Computed properties of Na2RuBr6 (R-3)

This crystal was built from Ag2RuBr6 (R-3; itself a constructed crystal) by replacing Ag by Na.

VASP relaxed the cell in r2SCAN+rVV10, with PBE PAW potentials (Na_pv, Br, Ru_pv), a 520 eV cutoff, Gaussian smearing of 0.1 eV. A copy was also relaxed with rev-vdW-DF2 (VASP) and optPBE-vdW (VASP).

Computing times, on virtual CPUs of a shared Intel Xeon server
Method | k-points | One run
r2SCAN+rVV10 (VASP) | 5×5×5 | not given
rev-vdW-DF2 (VASP) | 5×5×5 | not given
optPBE-vdW (VASP) | 5×5×5 | not given
revTPSS (VASP) | 5×5×5 | not given
HSE06 (VASP) | 3×3×3 | not given
PBEsol+DMFT (w2dynamics) | 6×6×6 | 7.9 min on 8 CPUs
One run is the wall time to compute the 9-atom cell from scratch, at fixed geometry with those k-points, plus any analysis of its bands, orbitals and charges, which differs between methods. DMFT's k-points and times are for primitive cells, which can have fewer atoms, and one run covers its bands and all the iterations of its loop.

r2SCAN+rVV10 often misses the gap of magnetic compounds like this one. The formation energy's elemental references include the Br2 molecule. optPBE-vdW is a nonlocal van der Waals functional whose exchange was fitted to molecular dimers. The spins were started parallel, and another order may lie lower.

The crystal is trigonal (R-3). Its primitive cell in JSON:
{"lattice_angstrom": [[3.4884, 2.0141, 5.8046], [-3.4884, 2.0141, 5.8046], [0.0, -4.0281, 5.8046]], "species": ["Br", "Br", "Br", "Br", "Br", "Br", "Ru", "Na", "Na"], "fractional": [[0.2247, 0.648, 0.8758], [0.7753, 0.352, 0.1242], [0.648, 0.8758, 0.2247], [0.352, 0.1242, 0.7753], [0.8758, 0.2247, 0.648], [0.1242, 0.7753, 0.352], [0.0, 0.0, 0.0], [0.6895, 0.6895, 0.6895], [0.3105, 0.3105, 0.3105]]}

Method | Formation energy (eV/atom) | Spin moment per atom (μB) | Volume per atom (Å³) | Highest TO phonon at Γ (cm⁻¹)
r2SCAN+rVV10 | −1.183 | 0.22 | 27.19 | n/a
rev-vdW-DF2 | −1.061 | 0.22 | 27.39 | 232
optPBE-vdW | −1.116 | 0.22 | 28.75 | n/a

It has no band gap in r2SCAN+rVV10. Dynamical mean-field theory (PBEsol+DMFT in w2dynamics; U = 4.8 eV and J = 0.62 eV on Ru d; a static U of 3 eV on Br p) describes the paramagnet at 600 K. Such results depend on U and J, and a gap is typically 0.6 eV off. The paramagnet is an insulator, whose states are 64% Ru d just below the gap and 78% just above. It has a gap of about 0.3 eV and unscreened d moments of up to 1.8 μB.

At 0 K, rev-vdW-DF2 finds no imaginary vibration at the zone centre.